Relaxed structures from a DFT study of these cases:
- tetrakis(dimethylamido)hafnium adsorbed on a full inhibitor layer of trichloro(propyl)silane (bound by Si(nPr)Cl3 + H* → SiC3H7Cl2* + HCl; 2.5 per nm²) on amorphous HfO2 with 6.7 OH per nm²
- the reaction Hf(NMe2)4 → HfC8H24N4(H)* (in which the surface's O-H bond parts, with what it took from the surface in brackets; Hf(NMe2)4 = tetrakis(dimethylamido)hafnium) at a full inhibitor layer of trichloro(propyl)silane (bound by Si(nPr)Cl3 + H* → SiC3H7Cl2* + HCl; 2.5 per nm²) on amorphous HfO2 with 6.7 OH per nm²
- the reaction O-H* + Hf(NMe2)4 → O-Hf(NMe2)3* + HNMe2 (Hf(NMe2)4 = tetrakis(dimethylamido)hafnium) at a full inhibitor layer of trichloro(propyl)silane (bound by Si(nPr)Cl3 + H* → SiC3H7Cl2* + HCl; 2.5 per nm²) on amorphous HfO2 with 6.7 OH per nm²
- the reaction O-[C3H7Cl2Si]* + Hf(NMe2)4 → O-Hf(NMe2)3* + [C3H7Cl2Si]NMe2* (Hf(NMe2)4 = tetrakis(dimethylamido)hafnium) at a full inhibitor layer of trichloro(propyl)silane (bound by Si(nPr)Cl3 + H* → SiC3H7Cl2* + HCl; 2.5 per nm²) on amorphous HfO2 with 6.7 OH per nm²
- tetrakis(dimethylamido)hafnium adsorbed on a full inhibitor layer of trichloro(propyl)silane (bound by Si(nPr)Cl3 + H* → SiC3H7Cl2* + HCl; 2.5 per nm²), less one molecule per cell, on amorphous HfO2 with 6.7 OH per nm²
- the reaction Hf(NMe2)4 → HfC8H24N4(H)* (in which the surface's O-H bond parts, with what it took from the surface in brackets; Hf(NMe2)4 = tetrakis(dimethylamido)hafnium) at a full inhibitor layer of trichloro(propyl)silane (bound by Si(nPr)Cl3 + H* → SiC3H7Cl2* + HCl; 2.5 per nm²), less one molecule per cell, on amorphous HfO2 with 6.7 OH per nm²
- the reaction O-[C3H7Cl2Si]* + Hf(NMe2)4 → O-Hf(NMe2)3* + [C3H7Cl2Si]NMe2* (Hf(NMe2)4 = tetrakis(dimethylamido)hafnium) at a full inhibitor layer of trichloro(propyl)silane (bound by Si(nPr)Cl3 + H* → SiC3H7Cl2* + HCl; 2.5 per nm²), less one molecule per cell, on amorphous HfO2 with 6.7 OH per nm²
- the reaction O-H* + Hf(NMe2)4 → O-Hf(NMe2)3* + HNMe2 (Hf(NMe2)4 = tetrakis(dimethylamido)hafnium) at a full inhibitor layer of trichloro(propyl)silane (bound by Si(nPr)Cl3 + H* → SiC3H7Cl2* + HCl; 2.5 per nm²), less one molecule per cell, on amorphous HfO2 with 6.7 OH per nm²

They can include metastable forms and reference structures, such as a clean host or a free molecule. Learned potentials proposed many of the starting structures, and made any amorphous part.

A slab (C17Cl6H56Hf29N4O63Si3), relaxed in r2SCAN+rVV10 with the first 49 atoms held:
178
Lattice="11.0452 0 0 -0.3012 10.8186 0 0 0 35" pbc="T T F"
H 3.936 6.808 6
O 4.147 7.473 6.655
H 0.503 1.544 7.021
H 2.618 3.776 7.005
O 1.034 0.885 7.479
O 1.971 3.436 7.627
H 6.892 8.544 7.691
O 1.544 9.102 7.869
O 9.528 8.735 8.066
Hf 3.057 7.979 8.209
H 4.377 10.627 8.22
O 2.018 6.307 8.3
O 4.565 9.685 8.311
O 6.901 8.257 8.61
Hf -0.088 9.996 8.559
O 10.165 4.413 8.75
Hf 2.333 1.742 8.914
O 4.261 1.958 8.916
Hf 1.026 4.792 8.981
H 6.879 6.044 8.958
O 9.872 0.572 9.287
O 6.962 5.309 9.578
O 7.571 2.533 9.751
Hf 8.725 8.243 9.782
O 1.72 0.124 9.932
Hf 5.617 9.168 10.042
O 1.548 3.061 10.13
Hf 8.717 4.309 10.109
O 3.958 7.954 10.117
Hf 5.618 2.347 10.356
O 9.403 6.454 10.389
O 10.53 9.066 10.431
O 5.564 0.263 10.567
Hf 8.797 1.012 10.78
O 7.66 9.826 10.836
O 0.983 5.385 10.872
O 5.046 4.194 10.951
O 6.887 7.56 10.973
O 9.74 2.813 11.216
Hf 6.206 5.764 11.69
O 1.466 8.172 11.661
Hf 0.733 10.249 11.7
Hf -0.152 6.857 11.828
Hf 0.517 3.438 11.92
O 7.726 4.499 11.956
O 4.279 2.079 12.061
O 6.846 1.814 12.203
Hf 3.387 7.977 12.179
O 5.192 9.052 12.168
O 9.962 0.173 12.239
O 1.004 1.472 12.314
O 4.162 6.112 12.376
O 2.799 10.175 12.536
Hf 5.168 0.303 12.628
O 10.306 5.076 12.63
Hf 4.026 3.959 12.73
O 9.37 8.12 12.736
Hf 7.359 8.69 12.764
O 2.158 3.918 13.337
O 6.764 6.835 13.453
O 6.646 10.456 13.535
Hf 7.453 3.154 13.623
O 5.71 4.227 13.664
O 0.426 9.912 13.708
O 0.368 6.977 13.914
Hf 10.732 1.082 13.953
O -0.059 3.144 14.023
O 8.796 1.709 14.209
O 3.01 8.159 14.24
O 4.315 0.347 14.486
Hf 10.261 5.109 14.624
O 8.271 4.709 14.722
Hf 10.09 8.583 14.681
Hf 2.21 10.155 14.688
O 7.952 8.752 14.824
O 1.527 1.197 15.059
Hf 7.883 0.148 15.173
O 6.537 1.932 15.157
Hf 1.747 3.222 15.349
H 5.786 4.629 15.266
O 9.593 10.528 15.331
Hf 7.36 6.604 15.365
Hf 1.912 6.992 15.447
O 3.826 3.096 15.495
O 1.051 5.153 15.52
O 9.436 6.83 15.567
O 0.971 8.707 15.888
Hf 4.888 1.407 16.081
O 5.989 5.06 16.139
O 5.985 7.784 16.246
O 3.456 6.077 16.346
H 5.115 7.382 16.389
O 6.063 10.655 16.606
Cl 10.435 3.124 16.74
H 5.883 9.69 16.704
O 2.943 10.738 16.716
H 0.093 0.386 17.147
Hf 4.318 4.621 17.327
O 2.312 3.696 17.415
O 4.917 2.591 17.797
Cl 8.409 5.862 18.015
H 9.02 9.666 17.972
H 8.899 0.566 18.132
Si 2.424 10.095 18.104
C 11.026 0.167 18.207
Cl 3.258 8.214 18.191
H 0.33 8.933 18.166
H 5.511 2.435 18.543
Cl 0.536 6.011 18.466
H 6.14 7.421 18.543
C 9.279 10.602 18.48
C 0.652 9.881 18.602
H 0.22 1.094 18.733
Si 1.83 4.407 18.795
O 5.673 5.183 19.007
H 5.899 9.102 18.975
Cl 7.615 2.843 19.059
O 3.237 5.131 19.217
C 6.266 8.134 19.346
Si 7.208 4.861 19.363
H 10.221 2.982 19.477
H 7.346 8.267 19.525
H 9.084 10.455 19.547
Cl 3.661 0.321 19.599
H 0.667 9.745 19.692
H 1.553 2.26 19.791
H 3.935 2.986 20.009
C 1.207 3.252 20.103
H 2.153 7.152 20.125
C 10.759 3.22 20.395
N 5.554 7.754 20.557
H 5.34 2.189 20.735
H 10.422 4.223 20.682
H 9.427 6.573 20.667
C 4.442 2.797 20.949
Hf 4.464 5.974 20.907
H 5.357 9.815 20.932
H 1.779 3.464 21.015
C 7.809 5.201 21.092
N 2.377 7.05 21.116
H 3.19 8.99 21.105
H 10.744 1.216 21.21
H 7.986 7.331 21.31
H 8.388 4.311 21.36
C 8.626 6.452 21.403
H 0.296 6.866 21.39
C 5.681 8.901 21.447
C 10.407 2.219 21.487
H 1.176 5.332 21.473
H 3.784 2.153 21.555
H 1.498 8.907 21.648
H 9.329 2.169 21.658
N 4.762 4.011 21.651
C 1.213 6.387 21.731
C 2.475 8.412 21.676
H 6.729 9.079 21.744
H 6.941 5.169 21.757
H 5.088 8.794 22.348
H 10.89 2.478 22.433
H 6.307 2.96 22.642
H 2.815 8.343 22.707
C 9.199 6.37 22.814
H 1.277 6.481 22.811
C 5.434 3.595 22.868
H 9.895 5.531 22.904
N 4.618 6.423 22.945
H 6.52 7.306 23.107
H 9.73 7.282 23.093
H 2.937 5.207 23.331
H 4.77 2.987 23.504
H 5.78 4.442 23.452
H 8.405 6.209 23.545
C 5.696 6.975 23.733
C 3.625 5.878 23.849
H 3.035 6.665 24.349
H 5.374 7.833 24.347
H 6.091 6.228 24.443
H 4.091 5.287 24.652

A slab (C15Cl6H49Hf29N3O63Si3), relaxed in r2SCAN+rVV10 with the first 49 atoms held:
168
Lattice="11.0452 0 0 -0.3012 10.8186 0 0 0 35" pbc="T T F"
H 3.936 6.808 6
O 4.147 7.473 6.655
H 0.503 1.544 7.021
H 2.618 3.776 7.005
O 1.034 0.885 7.479
O 1.971 3.436 7.627
H 6.892 8.544 7.691
O 1.544 9.102 7.869
O 9.528 8.735 8.066
Hf 3.057 7.979 8.209
H 4.377 10.627 8.22
O 2.018 6.307 8.3
O 4.565 9.685 8.311
O 6.901 8.257 8.61
Hf -0.088 9.996 8.559
O 10.165 4.413 8.75
Hf 2.333 1.742 8.914
O 4.261 1.958 8.916
Hf 1.026 4.792 8.981
H 6.879 6.044 8.958
O 9.872 0.572 9.287
O 6.962 5.309 9.578
O 7.571 2.533 9.751
Hf 8.725 8.243 9.782
O 1.72 0.124 9.932
Hf 5.617 9.168 10.042
O 1.548 3.061 10.13
Hf 8.717 4.309 10.109
O 3.958 7.954 10.117
Hf 5.618 2.347 10.356
O 9.403 6.454 10.389
O 10.53 9.066 10.431
O 5.564 0.263 10.567
Hf 8.797 1.012 10.78
O 7.66 9.826 10.836
O 0.983 5.385 10.872
O 5.046 4.194 10.951
O 6.887 7.56 10.973
O 9.74 2.813 11.216
Hf 6.206 5.764 11.69
O 1.466 8.172 11.661
Hf 0.733 10.249 11.7
Hf -0.152 6.857 11.828
Hf 0.517 3.438 11.92
O 7.726 4.499 11.956
O 4.279 2.079 12.061
O 6.846 1.814 12.203
Hf 3.387 7.977 12.179
O 5.192 9.052 12.168
O 9.966 0.166 12.236
O 1.006 1.468 12.314
O 4.158 6.111 12.371
O 2.803 10.179 12.546
Hf 5.157 0.3 12.633
O 10.309 5.073 12.632
Hf 4.026 3.961 12.721
O 9.367 8.122 12.734
Hf 7.355 8.692 12.763
O 2.158 3.912 13.319
O 6.745 6.848 13.463
O 6.637 10.455 13.54
Hf 7.454 3.152 13.624
O 5.711 4.226 13.65
O 0.436 9.91 13.711
Hf 10.731 1.071 13.948
O 0.368 6.988 13.905
O -0.06 3.131 14.017
O 8.798 1.703 14.196
O 3.003 8.164 14.239
O 4.316 0.348 14.505
Hf 10.244 5.102 14.627
O 8.256 4.717 14.717
Hf 10.092 8.589 14.678
Hf 2.214 10.151 14.712
O 7.951 8.759 14.823
O 1.528 1.182 15.069
Hf 7.886 0.149 15.173
O 6.546 1.931 15.162
H 5.798 4.673 15.193
Hf 1.734 3.21 15.314
O 9.595 10.53 15.335
Hf 7.361 6.633 15.382
Hf 1.888 6.992 15.432
O 3.841 3.102 15.492
O 1.043 5.141 15.49
O 9.443 6.835 15.546
O 0.973 8.715 15.899
Hf 4.905 1.397 16.104
O 5.976 5.098 16.08
O 3.427 6.072 16.308
O 6.055 7.822 16.369
H 5.19 7.432 16.553
O 6.09 10.665 16.629
Cl 10.359 3.175 16.722
H 5.928 9.697 16.751
O 3.004 10.756 16.787
H 0.243 0.313 17.095
Hf 4.296 4.584 17.211
O 2.244 3.609 17.34
O 4.958 2.598 17.814
Cl 8.37 6.035 17.971
H 9.091 0.746 18.118
H 9.106 9.815 18.102
C 0.147 0.226 18.176
Cl 3.363 8.22 18.24
Si 2.552 10.126 18.207
H 0.448 8.975 18.304
Cl 0.541 6.027 18.412
H 5.629 2.508 18.505
C 9.433 10.775 18.519
H 0.449 1.193 18.582
Si 1.746 4.365 18.69
C 0.774 9.948 18.684
O 5.624 5.318 18.903
O 3.206 5.037 19.028
H 6.187 7.903 19.089
Cl 7.609 3.068 19.235
Si 7.153 5.097 19.352
H 10.301 2.646 19.464
H 9.266 10.734 19.6
Cl 3.809 0.337 19.727
H 5.756 9.445 19.824
H 0.749 9.888 19.779
H 1.742 2.349 19.955
C 6.094 8.423 20.045
C 1.209 3.299 20.098
C 10.775 3.043 20.361
H 4.31 3.012 20.546
H 8.951 7.371 20.478
H 7.099 8.51 20.487
H 10.271 3.993 20.558
Hf 4.148 5.998 20.621
H 9.87 5.927 20.785
N 5.184 7.743 20.945
H 2.424 8.43 20.874
H 1.666 3.755 20.984
C 7.718 5.677 21.029
H 0.836 7.652 20.994
C 9.008 6.5 21.136
H -0.007 1.13 21.343
H 6.896 6.268 21.447
C 10.56 2.095 21.532
C 1.811 7.77 21.49
C 4.655 3.15 21.574
H 9.497 1.914 21.708
H 5.617 2.626 21.674
H 7.795 4.781 21.656
N 2.479 6.5 21.699
N 4.778 4.559 21.891
H 4.788 9.515 22.032
H 3.934 2.642 22.234
C 5.09 8.47 22.198
H 0.755 5.444 22.352
H 1.636 8.285 22.448
H -0.053 2.501 22.451
C 9.232 6.953 22.573
C 1.771 5.711 22.684
H 10.136 7.556 22.669
H 6.059 8.496 22.724
H 2.312 4.787 22.899
H 8.387 7.55 22.924
H 4.355 8.01 22.862
C 5.244 4.774 23.242
H 9.33 6.094 23.243
H 6.233 4.321 23.407
H 5.327 5.841 23.459
H 1.656 6.267 23.629
H 4.558 4.332 23.98

A slab (C9Cl6H32Hf28O63Si3), relaxed in r2SCAN+rVV10 with the first 49 atoms held:
141
Lattice="11.0452 0 0 -0.3012 10.8186 0 0 0 30" pbc="T T F"
H 3.936 6.808 6
O 4.147 7.473 6.655
H 0.503 1.544 7.021
H 2.618 3.776 7.005
O 1.034 0.885 7.479
O 1.971 3.436 7.627
H 6.892 8.544 7.691
O 1.544 9.102 7.87
O 9.528 8.735 8.066
Hf 3.057 7.979 8.209
H 4.377 10.627 8.22
O 2.018 6.307 8.3
O 4.565 9.685 8.312
O 6.901 8.257 8.61
Hf -0.088 9.996 8.559
O 10.165 4.413 8.75
Hf 2.333 1.742 8.914
O 4.261 1.958 8.916
Hf 1.026 4.792 8.981
H 6.879 6.044 8.958
O 9.872 0.572 9.287
O 6.962 5.309 9.578
O 7.571 2.533 9.751
Hf 8.725 8.243 9.782
O 1.72 0.124 9.932
Hf 5.617 9.168 10.042
O 1.548 3.061 10.13
Hf 8.717 4.309 10.109
O 3.958 7.954 10.117
Hf 5.618 2.347 10.356
O 9.403 6.454 10.389
O 10.53 9.066 10.431
O 5.564 0.263 10.567
Hf 8.797 1.012 10.78
O 7.66 9.826 10.836
O 0.983 5.385 10.872
O 5.046 4.194 10.951
O 6.887 7.56 10.973
O 9.74 2.813 11.216
Hf 6.206 5.764 11.69
O 1.466 8.172 11.661
Hf 0.733 10.249 11.7
Hf -0.152 6.857 11.828
Hf 0.517 3.438 11.92
O 7.726 4.499 11.956
O 4.279 2.079 12.061
O 6.846 1.814 12.203
Hf 3.387 7.977 12.179
O 5.192 9.052 12.168
O 9.946 0.159 12.274
O 0.974 1.466 12.336
O 4.173 6.112 12.327
Hf 5.155 0.305 12.647
O 10.296 5.036 12.59
O 2.799 10.178 12.563
Hf 7.386 8.7 12.745
Hf 4.015 4.014 12.753
O 9.409 8.099 12.774
O 2.091 3.801 13.169
O 6.767 6.876 13.478
O 6.677 10.452 13.506
Hf 7.48 3.124 13.621
O 5.755 4.223 13.612
O 0.462 9.903 13.727
O 0.383 6.882 13.896
Hf 10.791 1.063 13.996
O -0.072 3.146 14.211
O 3.044 8.109 14.224
O 8.859 1.721 14.266
O 4.402 0.201 14.553
Hf 10.206 5.149 14.571
Hf 10.162 8.588 14.73
Hf 2.252 10.087 14.75
O 8.268 4.695 14.781
O 7.975 8.775 14.823
H 5.762 4.928 14.852
O 3.209 5.13 14.959
Hf 7.928 0.122 15.148
O 1.586 1.206 15.09
O 6.56 1.861 15.097
Hf 1.852 3.327 15.171
Hf 1.957 6.786 15.331
O 3.866 2.832 15.422
Hf 7.404 6.723 15.407
O 9.65 10.516 15.403
O 9.46 6.846 15.6
O 0.777 5.059 15.74
O 5.831 5.381 15.776
O 1.034 8.599 15.842
Hf 4.98 1.308 16.14
O 6.387 7.876 16.737
O 6.252 10.661 16.695
Hf 4.219 4.652 16.757
O 3.143 10.615 16.834
H 6.162 9.692 16.885
O 3.122 6.496 17.02
H 5.647 7.458 17.193
O 2.322 3.743 17.369
O 5.161 2.866 17.562
H 0.711 0.181 17.735
Cl 10.583 2.849 17.695
H 3.157 6.983 17.854
Cl 8.039 5.284 18.001
H 0.487 9.295 18.075
Si 2.61 10.332 18.333
H 5.559 2.886 18.441
Si 1.127 3.987 18.432
O 5.046 5.477 18.462
C 0.769 10.275 18.477
Cl 0.467 5.937 18.643
Cl 3.493 8.62 19.141
Si 6.403 5.538 19.281
Cl 3.773 0.925 19.579
H 6.237 7.887 19.608
H 8.7 7.583 19.666
H 10.059 10.523 19.667
C 0.096 10.513 19.832
H 1.814 2.398 20.103
C 1.513 3.445 20.15
H 0.65 0.689 20.209
C 6.677 7.104 20.235
Cl 6.485 3.854 20.507
H 2.409 3.996 20.468
H 0.243 8.457 20.507
C 8.121 7.481 20.589
H 10.515 3.146 20.789
C 0.437 9.465 20.883
H 8.927 5.513 21.031
H 6.058 7.053 21.139
H 8.112 8.47 21.058
C 0.383 3.622 21.167
H 1.49 9.51 21.171
H 0.15 4.683 21.275
C 8.807 6.486 21.513
H 9.8 6.837 21.797
H -0.16 9.609 21.786
H 0.95 1.959 22.441
H 8.228 6.333 22.427
C 0.744 3.029 22.523
H 1.638 3.506 22.93
H -0.066 3.161 23.243

A slab (C17Cl6H56Hf29N4O63Si3), relaxed in r2SCAN+rVV10 with the first 49 atoms held:
178
Lattice="11.0452 0 0 -0.3012 10.8186 0 0 0 35" pbc="T T F"
H 3.936 6.808 6
O 4.147 7.473 6.655
H 0.503 1.544 7.021
H 2.618 3.776 7.005
O 1.034 0.885 7.479
O 1.971 3.436 7.627
H 6.892 8.544 7.691
O 1.544 9.102 7.869
O 9.528 8.735 8.066
Hf 3.057 7.979 8.209
H 4.377 10.627 8.22
O 2.018 6.307 8.3
O 4.565 9.685 8.311
O 6.901 8.257 8.61
Hf -0.088 9.996 8.559
O 10.165 4.413 8.75
Hf 2.333 1.742 8.914
O 4.261 1.958 8.916
Hf 1.026 4.792 8.981
H 6.879 6.044 8.958
O 9.872 0.572 9.287
O 6.962 5.309 9.578
O 7.571 2.533 9.751
Hf 8.725 8.243 9.782
O 1.72 0.124 9.932
Hf 5.617 9.168 10.042
O 1.548 3.061 10.13
Hf 8.717 4.309 10.109
O 3.958 7.954 10.117
Hf 5.618 2.347 10.356
O 9.403 6.454 10.389
O 10.53 9.066 10.431
O 5.564 0.263 10.567
Hf 8.797 1.012 10.78
O 7.66 9.826 10.836
O 0.983 5.385 10.872
O 5.046 4.194 10.951
O 6.887 7.56 10.973
O 9.74 2.813 11.216
Hf 6.206 5.764 11.69
O 1.466 8.172 11.661
Hf 0.733 10.249 11.7
Hf -0.152 6.857 11.828
Hf 0.517 3.438 11.92
O 7.726 4.499 11.956
O 4.279 2.079 12.061
O 6.846 1.814 12.203
Hf 3.387 7.977 12.179
O 5.192 9.052 12.168
O 9.955 0.161 12.268
O 0.984 1.472 12.338
O 4.178 6.111 12.338
O 10.291 5.042 12.587
O 2.798 10.176 12.555
Hf 5.144 0.303 12.657
Hf 7.388 8.704 12.741
Hf 4.028 4.004 12.769
O 9.41 8.098 12.775
O 2.092 3.848 13.159
O 6.765 6.87 13.47
O 6.685 10.457 13.495
Hf 7.484 3.125 13.617
O 5.767 4.231 13.626
O 0.462 9.908 13.727
O 0.397 6.885 13.906
Hf 10.795 1.067 13.993
O -0.066 3.159 14.195
O 3.056 8.102 14.226
O 8.866 1.727 14.263
O 4.407 0.179 14.557
Hf 10.216 5.163 14.565
Hf 10.172 8.583 14.725
Hf 2.265 10.092 14.736
O 8.274 4.707 14.776
O 7.978 8.773 14.823
H 5.782 4.867 14.92
O 3.233 5.108 15.02
Hf 7.92 0.131 15.138
O 1.568 1.218 15.093
O 6.579 1.875 15.12
Hf 1.863 3.345 15.145
O 3.851 2.814 15.341
Hf 7.385 6.712 15.376
Hf 2.01 6.779 15.364
O 9.644 10.518 15.401
O 9.447 6.851 15.597
O 0.793 5.072 15.734
O 1.055 8.597 15.84
O 5.873 5.3 15.851
Hf 4.984 1.354 16.18
O 6.168 7.876 16.552
H 5.286 7.504 16.703
H 6.092 9.637 16.743
O 6.243 10.621 16.686
Hf 4.275 4.504 16.83
O 3.039 10.636 16.822
O 3.288 6.55 17.018
H 0.351 0.017 17.316
O 2.28 3.786 17.414
O 5.072 2.762 17.589
Cl 10.427 3.085 17.564
H 3.225 7.009 17.863
H 0.178 9.21 17.922
Cl 8.078 5.678 18.068
C 0.387 10.252 18.18
Si 2.232 10.418 18.196
Si 1.009 4.167 18.327
Cl 0.524 6.189 18.432
O 5.075 5.364 18.607
H 7.893 1.442 18.708
H 6.265 8.33 18.894
H 7.655 3.145 19.104
H 6.011 10.726 19.051
H 5.63 2.157 19.184
Si 6.374 5.991 19.225
H 9.583 10.617 19.177
Cl 3.079 8.816 19.255
Cl 2.992 1.202 19.427
C 10.65 10.655 19.431
C 7.615 2.138 19.504
H 0.11 0.88 19.686
C 6.423 7.746 19.805
C 6.128 0.34 20.038
N 6.239 1.821 19.971
C 1.048 3.702 20.124
H 8.055 9.124 20.132
H 1.04 2.612 20.178
H 8.33 2.043 20.324
H 8.544 7.464 20.257
H 5.146 0.04 20.389
H 9.976 4.071 20.375
H 5.556 7.931 20.448
H 10.709 8.716 20.4
C 7.732 8.152 20.514
H 2 4.018 20.566
C -0.132 9.763 20.637
H 3.992 5.42 20.741
H 6.589 10.777 20.722
C 10.907 4.252 20.924
Cl 6.957 4.895 20.983
H -0.056 5.337 21.018
H 0.909 9.824 20.958
H 10.285 10.049 21.485
C 3.825 5.452 21.818
Hf 5.466 2.682 21.967
H 2.753 5.633 21.983
C 7.593 8.225 22.029
H 2.299 0.495 22.175
H 10.746 2.529 22.23
H 4.367 6.32 22.225
C 10.806 3.619 22.304
H 6.831 8.957 22.313
H 2.455 2.24 22.373
H 7.29 7.263 22.445
H 3.979 9.882 22.429
N 4.247 4.223 22.451
H 8.534 8.515 22.5
H 7.754 0.735 22.575
N 4.256 1.173 22.588
C 2.816 1.28 22.74
H 9.919 3.974 22.833
H 0.637 3.856 22.913
H 5.489 10.605 23
C 4.402 10.692 23.043
N 7.004 2.581 23.27
C 7.863 1.424 23.419
H 8.918 1.722 23.453
H 2.521 1.176 23.796
C 3.85 4.187 23.85
H 2.756 4.21 23.96
H 4.098 10.508 24.083
H 6.624 4.444 24.162
H 7.645 0.86 24.338
H 4.206 3.275 24.34
C 7.231 3.552 24.322
H 8.283 3.866 24.347
H 4.258 5.045 24.405
H 6.988 3.144 25.314

A slab (C17Cl6H56Hf29N4O63Si3), relaxed in r2SCAN+rVV10 with the first 49 atoms held:
178
Lattice="11.0452 0 0 -0.3012 10.8186 0 0 0 35" pbc="T T F"
H 3.936 6.808 6
O 4.147 7.473 6.655
H 0.503 1.544 7.021
H 2.618 3.776 7.005
O 1.034 0.885 7.479
O 1.971 3.436 7.627
H 6.892 8.544 7.691
O 1.544 9.102 7.869
O 9.528 8.735 8.066
Hf 3.057 7.979 8.209
H 4.377 10.627 8.22
O 2.018 6.307 8.3
O 4.565 9.685 8.311
O 6.901 8.257 8.61
Hf -0.088 9.996 8.559
O 10.165 4.413 8.75
Hf 2.333 1.742 8.914
O 4.261 1.958 8.916
Hf 1.026 4.792 8.981
H 6.879 6.044 8.958
O 9.872 0.572 9.287
O 6.962 5.309 9.578
O 7.571 2.533 9.751
Hf 8.725 8.243 9.782
O 1.72 0.124 9.932
Hf 5.617 9.168 10.042
O 1.548 3.061 10.13
Hf 8.717 4.309 10.109
O 3.958 7.954 10.117
Hf 5.618 2.347 10.356
O 9.403 6.454 10.389
O 10.53 9.066 10.431
O 5.564 0.263 10.567
Hf 8.797 1.012 10.78
O 7.66 9.826 10.836
O 0.983 5.385 10.872
O 5.046 4.194 10.951
O 6.887 7.56 10.973
O 9.74 2.813 11.216
Hf 6.206 5.764 11.69
O 1.466 8.172 11.661
Hf 0.733 10.249 11.7
Hf -0.152 6.857 11.828
Hf 0.517 3.438 11.92
O 7.726 4.499 11.956
O 4.279 2.079 12.061
O 6.846 1.814 12.203
Hf 3.387 7.977 12.179
O 5.192 9.052 12.168
O 9.958 0.162 12.267
O 0.984 1.473 12.34
O 4.177 6.111 12.336
O 10.292 5.041 12.588
O 2.798 10.176 12.556
Hf 5.143 0.303 12.657
Hf 7.388 8.704 12.74
Hf 4.028 4.004 12.768
O 9.41 8.098 12.775
O 2.09 3.849 13.16
O 6.766 6.869 13.469
O 6.686 10.457 13.493
Hf 7.485 3.125 13.617
O 5.766 4.229 13.626
O 0.463 9.909 13.727
O 0.398 6.885 13.905
Hf 10.796 1.068 13.995
O -0.067 3.158 14.202
O 3.055 8.102 14.226
O 8.867 1.726 14.259
O 4.406 0.18 14.556
Hf 10.216 5.163 14.566
Hf 10.172 8.584 14.725
Hf 2.265 10.093 14.737
O 8.275 4.708 14.776
O 7.977 8.773 14.821
H 5.778 4.871 14.916
O 3.23 5.11 15.019
Hf 7.92 0.131 15.135
O 1.57 1.218 15.095
O 6.581 1.875 15.119
Hf 1.864 3.347 15.146
O 3.852 2.816 15.337
Hf 7.385 6.713 15.376
Hf 2.009 6.779 15.365
O 9.644 10.518 15.402
O 9.448 6.853 15.594
O 0.791 5.071 15.738
O 5.869 5.305 15.846
O 1.055 8.599 15.842
Hf 4.984 1.357 16.178
O 6.169 7.88 16.555
H 5.289 7.507 16.707
H 6.091 9.632 16.734
O 6.239 10.618 16.678
Hf 4.277 4.504 16.829
O 3.049 10.644 16.83
O 3.286 6.548 17.019
H 0.376 0.051 17.345
O 2.285 3.785 17.412
O 5.075 2.765 17.587
Cl 10.442 3.078 17.624
H 3.228 7.011 17.862
H 0.192 9.235 17.931
Cl 8.083 5.66 18.028
C 0.411 10.272 18.201
Si 2.257 10.422 18.21
Si 1.03 4.168 18.347
Cl 0.529 6.185 18.443
H 7.901 1.4 18.613
O 5.082 5.367 18.602
H 6.293 8.312 18.914
H 7.669 3.1 19.032
H 6.05 10.669 19.007
H 5.656 2.104 19.168
Si 6.396 5.969 19.21
H 9.616 10.639 19.216
Cl 3.102 8.807 19.251
C 7.647 2.089 19.423
Cl 3.04 1.191 19.456
C 10.684 10.669 19.461
H 0.152 0.89 19.724
C 6.468 7.715 19.814
N 6.288 1.762 19.931
C 6.18 0.279 19.998
C 1.146 3.721 20.145
H 8.122 9.074 20.118
H 8.391 1.988 20.217
H 1.104 2.633 20.214
H 8.597 7.408 20.214
H 10.735 8.722 20.417
H 4.903 10.797 20.364
H 2.14 4.004 20.513
H 5.618 7.897 20.48
C 7.797 8.101 20.497
H 10.111 4.115 20.6
C -0.096 9.767 20.659
H 6.65 10.715 20.669
H 4.091 5.364 20.809
Cl 7.011 4.84 20.934
C 0.052 4.323 21.031
H 0.949 9.818 20.972
H 0.144 5.411 21.053
H 10.33 10.052 21.514
C 3.938 5.384 21.889
Hf 5.573 2.611 21.95
C 7.693 8.159 22.015
H 2.869 5.568 22.069
H 2.457 0.363 22.227
H 4.489 6.245 22.301
H 6.947 8.895 22.325
H 7.907 0.717 22.363
H 2.577 2.114 22.406
C 0.118 3.774 22.449
H 7.39 7.195 22.428
H 0.017 2.685 22.455
N 4.367 4.144 22.498
H 8.649 8.432 22.468
H 4.204 9.8 22.476
N 4.401 1.09 22.614
C 2.962 1.166 22.779
H 1.079 4.011 22.912
H 5.682 10.588 23.048
H 9.122 1.752 23.108
H 10.376 4.195 23.078
C 4.593 10.632 23.084
C 8.087 1.399 23.2
N 7.159 2.511 23.188
H 2.68 1.067 23.839
C 4.02 4.092 23.908
H 8.016 0.811 24.127
H 2.932 4.118 24.063
H 4.29 10.445 24.125
H 8.468 3.829 24.183
H 6.769 4.313 24.194
C 7.439 3.453 24.252
H 4.391 3.17 24.371
H 4.453 4.94 24.46
H 7.323 2.993 25.245
